Relaxed structures from a DFT study of gaseous YCp2; name: bis(cyclopentadienyl)yttrium

They can include metastable forms and fragments. An ion may have rearranged or come apart. Learned potentials proposed many of the starting structures.

The neutral form of YCp2 (10 C, 10 H and 1 Y atoms, doublet), relaxed in ωB97X-D3(BJ):
21
pbc="F F F"
Y 0.352 -0.417 0.621
C 0.658 -0.151 -1.954
C 0.988 -1.499 -1.668
C 2.184 -1.504 -0.903
C 2.59 -0.161 -0.716
C 1.643 0.677 -1.361
H -0.2 0.19 -2.535
H 0.434 -2.379 -2
H 2.706 -2.389 -0.537
H 3.481 0.172 -0.182
H 1.68 1.767 -1.412
C -2.167 0.141 0.262
C -2.105 -0.52 1.516
C -1.405 0.318 2.418
C -1.037 1.501 1.725
C -1.511 1.391 0.393
H -2.652 -0.237 -0.639
H -2.536 -1.495 1.748
H -1.197 0.1 3.467
H -0.505 2.354 2.147
H -1.399 2.141 -0.391

The cation of YCp2 (10 C, 10 H and 1 Y atoms, charge +1, singlet), relaxed in ωB97X-D3(BJ):
21
pbc="F F F"
Y 0.312 -0.402 0.566
C 0.643 -0.131 -1.937
C 0.958 -1.485 -1.651
C 2.135 -1.505 -0.853
C 2.549 -0.161 -0.651
C 1.624 0.689 -1.314
H -0.186 0.218 -2.554
H 0.414 -2.359 -2.017
H 2.663 -2.398 -0.509
H 3.445 0.16 -0.114
H 1.682 1.777 -1.378
C -2.149 0.128 0.242
C -2.068 -0.536 1.495
C -1.344 0.299 2.389
C -0.989 1.485 1.689
C -1.485 1.379 0.364
H -2.671 -0.236 -0.645
H -2.517 -1.501 1.74
H -1.15 0.093 3.444
H -0.462 2.345 2.109
H -1.403 2.14 -0.414

The anion of YCp2 (10 C, 10 H and 1 Y atoms, charge -1, singlet), relaxed in ωB97X-D3(BJ):
21
pbc="F F F"
Y 0.387 -0.527 0.715
C 0.6 -0.185 -1.911
C 1.005 -1.522 -1.678
C 2.229 -1.487 -0.961
C 2.578 -0.132 -0.748
C 1.564 0.676 -1.326
H -0.308 0.128 -2.429
H 0.467 -2.42 -1.984
H 2.781 -2.356 -0.601
H 3.454 0.229 -0.209
H 1.536 1.767 -1.324
C -2.121 0.162 0.228
C -2.16 -0.472 1.497
C -1.47 0.354 2.417
C -1.012 1.503 1.724
C -1.422 1.388 0.373
H -2.556 -0.226 -0.695
H -2.617 -1.437 1.717
H -1.284 0.127 3.467
H -0.437 2.324 2.153
H -1.215 2.106 -0.423
